Relaxed structures from a DFT study of Pd on Rh's site at the top of the slip by 1/6[11-2] on (111) in Rh (Fm-3m)

They can include metastable forms and reference structures, such as a clean host or a free molecule. Learned potentials proposed many of the starting structures, and made any amorphous part.

A guest at one site (PdRh119), relaxed in r2SCAN with the slip held:
120
Lattice="8.0634 -4.6554 0 0 9.3109 0 -0.5913 1.2104 22.0072" pbc="T T T"
Rh 5.376 -1.552 1.067
Rh 1.344 0.776 1.065
Rh 4.032 0.776 1.065
Rh 6.72 0.776 1.067
Rh 0 3.103 1.065
Rh 2.688 3.104 1.066
Rh 5.375 3.103 1.065
Rh 1.344 5.432 1.066
Rh 4.032 5.432 1.066
Rh 6.72 5.431 1.066
Rh 0 7.759 1.066
Rh 2.688 7.759 1.065
Rh 4.031 -0.777 3.259
Rh 6.718 -0.775 3.264
Rh 0 1.553 3.258
Rh 2.688 1.552 3.26
Rh 5.376 1.553 3.259
Rh 1.343 3.879 3.259
Rh 4.032 3.88 3.259
Rh 6.722 3.881 3.264
Rh 0 6.207 3.26
Rh 2.688 6.206 3.264
Rh 5.376 6.207 3.26
Rh 1.345 8.534 3.258
Rh 6.72 -2.328 5.457
Rh 2.688 0 5.454
Rh 5.376 0.001 5.456
Rh 1.344 2.328 5.454
Rh 4.032 2.328 5.453
Rh 6.719 2.326 5.455
Rh 0.002 4.655 5.455
Rh 2.688 4.655 5.456
Rh 5.374 4.656 5.455
Rh 1.344 6.984 5.456
Rh 4.032 6.985 5.455
Rh -0.002 9.31 5.452
Rh 5.379 -1.551 7.646
Rh 1.332 0.769 7.622
Rh 4.039 0.77 7.634
Rh 6.722 0.775 7.646
Rh 2.685 3.113 7.634
Rh 5.37 3.1 7.649
Rh 1.346 5.434 7.646
Rh 4.033 5.434 7.645
Rh 6.719 5.429 7.645
Rh -0.002 7.759 7.645
Rh 0.006 3.102 7.652
Rh 2.689 7.765 7.652
Rh 4.039 -0.798 9.834
Rh 6.717 -0.775 9.833
Rh -0.016 1.552 9.83
Rh 5.394 1.551 9.834
Rh 1.329 3.897 9.834
Rh 4.04 3.896 9.834
Rh 6.718 3.879 9.832
Rh 0 6.208 9.832
Rh 2.687 6.205 9.832
Rh 5.376 6.207 9.832
Rh 1.336 8.52 9.831
Pd 2.696 1.557 9.854
Rh 4.787 -1.896 12.117
Rh 7.475 -1.892 12.112
Rh 0.757 0.437 12.106
Rh 3.446 0.421 12.142
Rh 6.127 0.435 12.114
Rh 2.088 2.774 12.143
Rh 4.779 2.759 12.11
Rh 7.471 2.762 12.113
Rh 0.751 5.093 12.118
Rh 3.44 5.089 12.114
Rh 6.128 5.089 12.114
Rh 2.098 7.42 12.112
Rh 7.471 -3.446 14.296
Rh 3.441 -1.118 14.301
Rh 6.129 -1.119 14.298
Rh 2.095 1.21 14.3
Rh 4.787 1.211 14.303
Rh 7.471 1.211 14.299
Rh 0.752 3.539 14.301
Rh 3.442 3.539 14.303
Rh 6.128 3.538 14.297
Rh 2.096 5.867 14.298
Rh 4.784 5.865 14.299
Rh 0.751 8.194 14.296
Rh 6.128 -2.67 16.49
Rh 2.096 -0.342 16.49
Rh 4.785 -0.341 16.491
Rh 7.473 -0.342 16.488
Rh 0.752 1.986 16.491
Rh 3.44 1.986 16.492
Rh 6.128 1.986 16.49
Rh 2.097 4.315 16.492
Rh 4.785 4.314 16.49
Rh 7.472 4.314 16.489
Rh 0.752 6.642 16.489
Rh 3.44 6.643 16.488
Rh 4.784 -1.893 18.684
Rh 7.472 -1.893 18.684
Rh 0.752 0.434 18.684
Rh 3.44 0.434 18.685
Rh 6.128 0.435 18.687
Rh 2.097 2.762 18.686
Rh 4.785 2.762 18.684
Rh 7.472 2.762 18.685
Rh 0.752 5.09 18.684
Rh 3.441 5.09 18.686
Rh 6.128 5.09 18.685
Rh 2.097 7.417 18.685
Rh 7.472 -3.445 20.879
Rh 3.441 -1.117 20.879
Rh 6.128 -1.117 20.879
Rh 2.096 1.21 20.878
Rh 4.784 1.21 20.881
Rh 7.472 1.211 20.879
Rh 0.753 3.538 20.878
Rh 3.44 3.538 20.879
Rh 6.128 3.538 20.879
Rh 2.096 5.866 20.88
Rh 4.784 5.866 20.88
Rh 0.753 8.194 20.88

A guest at one site (PdRh119), relaxed in r2SCAN with the slip held:
120
Lattice="8.0634 -4.6554 0 0 9.3109 0 -0.5913 1.2104 22.0072" pbc="T T T"
Rh 5.374 -1.551 1.069
Rh 1.344 0.776 1.064
Rh 4.033 0.777 1.064
Rh 6.72 0.776 1.065
Rh -0.001 3.104 1.064
Rh 2.689 3.104 1.064
Rh 5.377 3.105 1.069
Rh 1.344 5.43 1.069
Rh 4.032 5.431 1.065
Rh 6.719 5.432 1.064
Rh 0 7.758 1.064
Rh 2.688 7.758 1.064
Rh 4.032 -0.775 3.261
Rh 6.72 -0.776 3.26
Rh -0.001 1.552 3.256
Rh 2.688 1.552 3.257
Rh 5.375 1.551 3.261
Rh 1.344 3.879 3.261
Rh 4.031 3.879 3.261
Rh 6.72 3.88 3.261
Rh 0 6.208 3.26
Rh 2.688 6.208 3.26
Rh 5.376 6.207 3.26
Rh 1.344 8.534 3.256
Rh 2.699 -0.006 5.438
Rh 1.344 2.34 5.438
Rh -0.012 9.304 5.435
Rh 6.725 -2.33 5.459
Rh 5.377 -0.002 5.456
Rh 4.027 2.325 5.46
Rh 6.718 2.327 5.456
Rh 0.001 4.658 5.455
Rh 2.687 4.658 5.455
Rh 5.374 4.654 5.456
Rh 1.344 6.988 5.459
Rh 4.035 6.983 5.455
Pd 1.339 0.773 7.641
Rh 6.72 0.775 7.648
Rh -0.006 3.119 7.65
Rh 5.376 3.104 7.65
Rh 1.344 5.432 7.649
Rh 4.031 5.433 7.648
Rh 6.7 5.432 7.649
Rh -0.009 7.742 7.649
Rh 2.698 7.746 7.65
Rh 5.376 -1.552 7.65
Rh 4.05 0.777 7.651
Rh 2.698 3.119 7.651
Rh 4.028 -0.772 9.832
Rh 6.718 -0.777 9.836
Rh 5.377 1.554 9.835
Rh 1.345 3.875 9.832
Rh 4.035 3.88 9.835
Rh 6.723 3.882 9.829
Rh -0.001 6.205 9.836
Rh 2.686 6.206 9.836
Rh 5.373 6.208 9.835
Rh -0.005 1.559 9.852
Rh 2.69 1.553 9.854
Rh 1.348 8.528 9.852
Rh 4.785 -1.893 12.114
Rh 7.471 -1.895 12.115
Rh 0.755 0.436 12.118
Rh 3.442 0.432 12.12
Rh 6.128 0.435 12.115
Rh 2.095 2.765 12.121
Rh 4.783 2.762 12.114
Rh 7.472 2.762 12.113
Rh 0.753 5.09 12.114
Rh 3.441 5.089 12.115
Rh 6.128 5.09 12.113
Rh 2.094 7.417 12.114
Rh 7.471 -3.445 14.3
Rh 3.44 -1.118 14.298
Rh 6.128 -1.117 14.297
Rh 2.097 1.211 14.301
Rh 4.785 1.21 14.299
Rh 7.472 1.21 14.297
Rh 0.752 3.538 14.298
Rh 3.441 3.539 14.299
Rh 6.128 3.538 14.297
Rh 2.097 5.866 14.298
Rh 4.784 5.866 14.297
Rh 0.752 8.193 14.299
Rh 6.128 -2.669 16.488
Rh 2.097 -0.342 16.489
Rh 4.784 -0.341 16.491
Rh 7.472 -0.341 16.488
Rh 0.753 1.986 16.49
Rh 3.441 1.987 16.489
Rh 6.128 1.986 16.489
Rh 2.096 4.314 16.49
Rh 4.784 4.314 16.489
Rh 7.472 4.314 16.489
Rh 0.753 6.642 16.489
Rh 3.441 6.642 16.489
Rh 4.785 -1.893 18.684
Rh 7.472 -1.893 18.683
Rh 0.752 0.434 18.683
Rh 3.441 0.434 18.685
Rh 6.128 0.435 18.685
Rh 2.096 2.762 18.683
Rh 4.785 2.762 18.685
Rh 7.472 2.762 18.684
Rh 0.752 5.09 18.685
Rh 3.44 5.09 18.685
Rh 6.128 5.09 18.684
Rh 2.097 7.417 18.684
Rh 7.472 -3.445 20.878
Rh 3.441 -1.117 20.879
Rh 6.129 -1.118 20.878
Rh 2.097 1.211 20.878
Rh 4.784 1.21 20.88
Rh 7.472 1.211 20.879
Rh 0.753 3.538 20.878
Rh 3.44 3.538 20.877
Rh 6.128 3.538 20.879
Rh 2.096 5.866 20.879
Rh 4.784 5.865 20.879
Rh 0.752 8.194 20.877

A guest at one site (PdRh119), relaxed in r2SCAN with the slip held:
120
Lattice="8.0634 -4.6554 0 0 9.3109 0 -0.5913 1.2104 22.0072" pbc="T T T"
Rh 5.376 -1.552 1.065
Rh 1.344 0.775 1.061
Rh 4.031 0.776 1.065
Rh 6.72 0.776 1.065
Rh -0.001 3.104 1.062
Rh 2.688 3.104 1.062
Rh 5.375 3.103 1.065
Rh 1.344 5.431 1.066
Rh 4.031 5.431 1.065
Rh 6.72 5.432 1.066
Rh 0 7.76 1.065
Rh 2.688 7.76 1.065
Rh -0.01 1.546 3.243
Rh 2.698 1.546 3.242
Rh 1.344 3.892 3.242
Rh 4.034 -0.776 3.26
Rh 6.724 -0.779 3.263
Rh 5.377 1.55 3.26
Rh 4.027 3.877 3.264
Rh 6.717 3.879 3.259
Rh 0 6.21 3.26
Rh 2.687 6.209 3.26
Rh 5.374 6.205 3.259
Rh 1.344 8.54 3.263
Rh 6.702 -2.328 5.458
Rh 2.697 -0.016 5.457
Rh 5.376 0 5.458
Pd 1.344 2.327 5.456
Rh 4.049 2.328 5.458
Rh 6.719 2.328 5.458
Rh -0.009 4.671 5.457
Rh 2.697 4.671 5.458
Rh 5.376 4.655 5.457
Rh 1.344 6.983 5.458
Rh 4.032 6.983 5.458
Rh -0.009 9.295 5.458
Rh 4.027 0.778 7.647
Rh 1.344 5.427 7.648
Rh 6.724 5.434 7.647
Rh 5.374 -1.549 7.651
Rh 1.344 0.765 7.668
Rh 6.717 0.776 7.652
Rh -0.01 3.109 7.668
Rh 2.699 3.11 7.668
Rh 5.377 3.105 7.652
Rh 4.034 5.431 7.652
Rh 0.001 7.757 7.652
Rh 2.687 7.756 7.652
Rh 4.032 -0.776 9.834
Rh 6.721 -0.775 9.834
Rh -0.002 1.551 9.839
Rh 2.688 1.55 9.839
Rh 5.375 1.553 9.834
Rh 1.342 3.88 9.839
Rh 4.03 3.878 9.833
Rh 6.72 3.879 9.834
Rh 0 6.208 9.834
Rh 2.689 6.207 9.834
Rh 5.376 6.207 9.834
Rh 1.345 8.537 9.833
Rh 4.784 -1.894 12.114
Rh 7.471 -1.893 12.117
Rh 0.752 0.434 12.116
Rh 3.441 0.435 12.115
Rh 6.129 0.434 12.111
Rh 2.096 2.762 12.117
Rh 4.785 2.762 12.114
Rh 7.472 2.762 12.114
Rh 0.753 5.09 12.116
Rh 3.441 5.091 12.114
Rh 6.128 5.09 12.114
Rh 2.096 7.418 12.111
Rh 7.472 -3.445 14.298
Rh 3.44 -1.117 14.296
Rh 6.128 -1.117 14.297
Rh 2.097 1.21 14.298
Rh 4.784 1.211 14.298
Rh 7.472 1.21 14.296
Rh 0.753 3.538 14.299
Rh 3.441 3.538 14.297
Rh 6.128 3.538 14.297
Rh 2.097 5.866 14.298
Rh 4.784 5.866 14.297
Rh 0.753 8.193 14.298
Rh 6.128 -2.669 16.488
Rh 2.097 -0.342 16.488
Rh 4.784 -0.341 16.489
Rh 7.472 -0.341 16.487
Rh 0.752 1.986 16.488
Rh 3.441 1.986 16.489
Rh 6.128 1.986 16.489
Rh 2.096 4.314 16.488
Rh 4.784 4.314 16.488
Rh 7.472 4.314 16.488
Rh 0.753 6.642 16.489
Rh 3.44 6.642 16.489
Rh 4.784 -1.893 18.684
Rh 7.472 -1.893 18.683
Rh 0.753 0.435 18.682
Rh 3.441 0.435 18.684
Rh 6.129 0.434 18.682
Rh 2.097 2.762 18.682
Rh 4.784 2.762 18.684
Rh 7.472 2.762 18.684
Rh 0.753 5.09 18.683
Rh 3.44 5.09 18.682
Rh 6.128 5.09 18.684
Rh 2.096 7.418 18.684
Rh 7.472 -3.446 20.876
Rh 3.44 -1.117 20.878
Rh 6.128 -1.117 20.877
Rh 2.097 1.21 20.876
Rh 4.783 1.211 20.882
Rh 7.471 1.21 20.876
Rh 0.753 3.538 20.876
Rh 3.441 3.539 20.876
Rh 6.128 3.538 20.878
Rh 2.097 5.866 20.877
Rh 4.786 5.867 20.881
Rh 0.753 8.192 20.881

A guest at one site (PdRh119), relaxed in r2SCAN with the slip held:
120
Lattice="8.0634 -4.6554 0 0 9.3109 0 -0.5913 1.2104 22.0072" pbc="T T T"
Rh 1.334 0.77 1.048
Rh 4.041 0.77 1.048
Rh 2.688 3.115 1.048
Rh 5.378 -1.552 1.064
Rh 6.721 0.774 1.065
Rh 0.005 3.101 1.069
Rh 5.371 3.101 1.068
Rh 1.345 5.434 1.064
Rh 4.031 5.434 1.064
Rh 6.718 5.43 1.064
Rh -0.003 7.759 1.064
Rh 2.688 7.764 1.068
Rh 4.041 -0.792 3.262
Rh 6.719 -0.776 3.262
Rh -0.019 1.552 3.262
Pd 2.688 1.553 3.263
Rh 5.395 1.552 3.262
Rh 1.335 3.896 3.262
Rh 4.041 3.896 3.262
Rh 6.72 3.88 3.262
Rh 0 6.207 3.262
Rh 2.688 6.207 3.262
Rh 5.376 6.207 3.262
Rh 1.334 8.519 3.262
Rh 6.718 -2.325 5.46
Rh 2.688 -0.012 5.477
Rh 5.371 0.003 5.456
Rh 1.334 2.334 5.477
Rh 4.042 2.333 5.477
Rh 6.721 2.33 5.46
Rh -0.003 4.656 5.46
Rh 2.688 4.65 5.456
Rh 5.378 4.656 5.46
Rh 1.345 6.981 5.46
Rh 4.031 6.981 5.46
Rh 0.004 9.314 5.456
Rh 5.375 -1.552 7.651
Rh 1.344 0.776 7.654
Rh 4.032 0.776 7.654
Rh 6.719 0.777 7.651
Rh 0 3.104 7.651
Rh 2.688 3.104 7.655
Rh 5.376 3.103 7.651
Rh 1.343 5.431 7.65
Rh 4.032 5.43 7.651
Rh 6.72 5.432 7.651
Rh 0.001 7.759 7.651
Rh 2.688 7.759 7.65
Rh 4.032 -0.776 9.835
Rh 6.72 -0.778 9.831
Rh 0 1.552 9.835
Rh 2.688 1.552 9.835
Rh 5.376 1.552 9.836
Rh 1.344 3.88 9.836
Rh 4.032 3.88 9.836
Rh 6.72 3.88 9.831
Rh 0 6.207 9.835
Rh 2.687 6.208 9.831
Rh 5.375 6.207 9.835
Rh 1.344 8.534 9.835
Rh 4.784 -1.893 12.114
Rh 7.472 -1.893 12.113
Rh 0.752 0.434 12.114
Rh 3.44 0.434 12.114
Rh 6.129 0.435 12.115
Rh 2.097 2.762 12.115
Rh 4.785 2.763 12.113
Rh 7.472 2.762 12.113
Rh 0.752 5.09 12.113
Rh 3.441 5.09 12.114
Rh 6.128 5.09 12.113
Rh 2.097 7.417 12.113
Rh 7.472 -3.445 14.297
Rh 3.441 -1.118 14.297
Rh 6.128 -1.117 14.297
Rh 2.096 1.21 14.296
Rh 4.784 1.21 14.297
Rh 7.472 1.211 14.298
Rh 0.753 3.538 14.295
Rh 3.44 3.538 14.296
Rh 6.128 3.538 14.297
Rh 2.096 5.866 14.297
Rh 4.785 5.866 14.298
Rh 0.753 8.193 14.296
Rh 6.128 -2.669 16.488
Rh 2.096 -0.341 16.486
Rh 4.784 -0.341 16.489
Rh 7.472 -0.342 16.487
Rh 0.753 1.986 16.487
Rh 3.44 1.986 16.486
Rh 6.128 1.986 16.489
Rh 2.096 4.314 16.487
Rh 4.784 4.314 16.487
Rh 7.472 4.314 16.488
Rh 0.753 6.642 16.488
Rh 3.44 6.642 16.488
Rh 4.784 -1.893 18.682
Rh 7.472 -1.892 18.681
Rh 0.752 0.434 18.681
Rh 3.44 0.433 18.681
Rh 6.127 0.436 18.686
Rh 2.097 2.762 18.681
Rh 4.785 2.763 18.681
Rh 7.472 2.762 18.683
Rh 0.752 5.09 18.681
Rh 3.441 5.09 18.682
Rh 6.13 5.091 18.686
Rh 2.097 7.416 18.686
Rh 7.473 -3.445 20.878
Rh 3.441 -1.117 20.878
Rh 6.128 -1.118 20.878
Rh 2.097 1.21 20.874
Rh 4.784 1.211 20.878
Rh 7.473 1.21 20.878
Rh 0.752 3.539 20.874
Rh 3.441 3.538 20.874
Rh 6.128 3.537 20.878
Rh 2.096 5.865 20.878
Rh 4.784 5.866 20.878
Rh 0.752 8.194 20.878

A guest at one site (PdRh119), relaxed in r2SCAN with the slip held:
120
Lattice="8.0634 -4.6554 0 0 9.3109 0 -0.5913 1.2104 22.0072" pbc="T T T"
Rh 5.376 -1.552 1.067
Pd 1.344 0.775 1.067
Rh 4.05 0.776 1.066
Rh 6.719 0.776 1.067
Rh -0.009 3.12 1.067
Rh 2.697 3.12 1.067
Rh 5.376 3.104 1.067
Rh 1.344 5.431 1.067
Rh 4.032 5.432 1.067
Rh 6.701 5.431 1.067
Rh -0.009 7.743 1.067
Rh 2.697 7.743 1.067
Rh 4.027 -0.773 3.26
Rh 6.717 -0.776 3.264
Rh -0.01 1.558 3.281
Rh 2.698 1.558 3.281
Rh 5.377 1.554 3.264
Rh 1.344 3.874 3.26
Rh 4.034 3.88 3.264
Rh 6.724 3.882 3.26
Rh 0.001 6.205 3.264
Rh 2.687 6.205 3.264
Rh 5.374 6.209 3.264
Rh 1.344 8.523 3.281
Rh 6.72 -2.329 5.459
Rh 2.688 0 5.463
Rh 5.375 0.001 5.459
Rh 1.344 2.328 5.463
Rh 4.031 2.327 5.458
Rh 6.72 2.328 5.459
Rh 0 4.655 5.459
Rh 2.688 4.655 5.459
Rh 5.376 4.656 5.459
Rh 1.344 6.984 5.458
Rh 4.031 6.983 5.459
Rh 0 9.311 5.463
Rh 5.377 -1.553 7.647
Rh 5.373 3.102 7.647
Rh 1.344 5.433 7.647
Rh 1.344 0.776 7.652
Rh 4.033 0.775 7.652
Rh 6.72 0.776 7.651
Rh 0 3.105 7.652
Rh 2.688 3.105 7.652
Rh 4.032 5.431 7.651
Rh 6.719 5.431 7.653
Rh -0.001 7.758 7.652
Rh 2.689 7.759 7.652
Rh 4.031 -0.776 9.835
Rh 6.719 -0.776 9.832
Rh 0.001 1.552 9.835
Rh 2.688 1.552 9.834
Rh 5.376 1.552 9.833
Rh 1.344 3.879 9.835
Rh 4.032 3.88 9.834
Rh 6.72 3.88 9.835
Rh 0 6.207 9.834
Rh 2.687 6.207 9.833
Rh 5.375 6.207 9.833
Rh 1.344 8.535 9.834
Rh 4.784 -1.893 12.113
Rh 7.472 -1.894 12.112
Rh 0.752 0.435 12.112
Rh 3.441 0.434 12.114
Rh 6.129 0.435 12.113
Rh 2.096 2.762 12.112
Rh 4.784 2.762 12.113
Rh 7.472 2.762 12.113
Rh 0.753 5.09 12.113
Rh 3.441 5.09 12.113
Rh 6.128 5.09 12.113
Rh 2.097 7.418 12.113
Rh 7.472 -3.445 14.295
Rh 3.441 -1.118 14.297
Rh 6.128 -1.117 14.295
Rh 2.097 1.21 14.295
Rh 4.784 1.21 14.297
Rh 7.472 1.211 14.297
Rh 0.753 3.538 14.295
Rh 3.44 3.538 14.295
Rh 6.128 3.538 14.296
Rh 2.096 5.866 14.296
Rh 4.784 5.866 14.297
Rh 0.753 8.194 14.295
Rh 6.128 -2.669 16.486
Rh 2.096 -0.342 16.486
Rh 4.783 -0.341 16.491
Rh 7.471 -0.341 16.485
Rh 0.753 1.986 16.486
Rh 3.441 1.987 16.485
Rh 6.128 1.986 16.487
Rh 2.097 4.314 16.486
Rh 4.786 4.315 16.49
Rh 7.472 4.313 16.486
Rh 0.752 6.64 16.49
Rh 3.44 6.641 16.487
Rh 4.785 -1.894 18.683
Rh 7.472 -1.893 18.679
Rh 0.753 0.434 18.679
Rh 3.44 0.435 18.683
Rh 6.129 0.435 18.683
Rh 2.097 2.762 18.679
Rh 4.784 2.762 18.682
Rh 7.472 2.763 18.683
Rh 0.753 5.089 18.683
Rh 3.44 5.09 18.682
Rh 6.129 5.09 18.683
Rh 2.097 7.418 18.683
Rh 7.462 -3.451 20.86
Rh 3.443 -1.118 20.877
Rh 6.133 -1.12 20.881
Rh 2.107 1.205 20.86
Rh 4.786 1.208 20.877
Rh 7.473 1.213 20.877
Rh 0.753 3.55 20.86
Rh 3.436 3.535 20.881
Rh 6.126 3.538 20.877
Rh 2.096 5.868 20.877
Rh 4.782 5.864 20.877
Rh 0.753 8.199 20.881
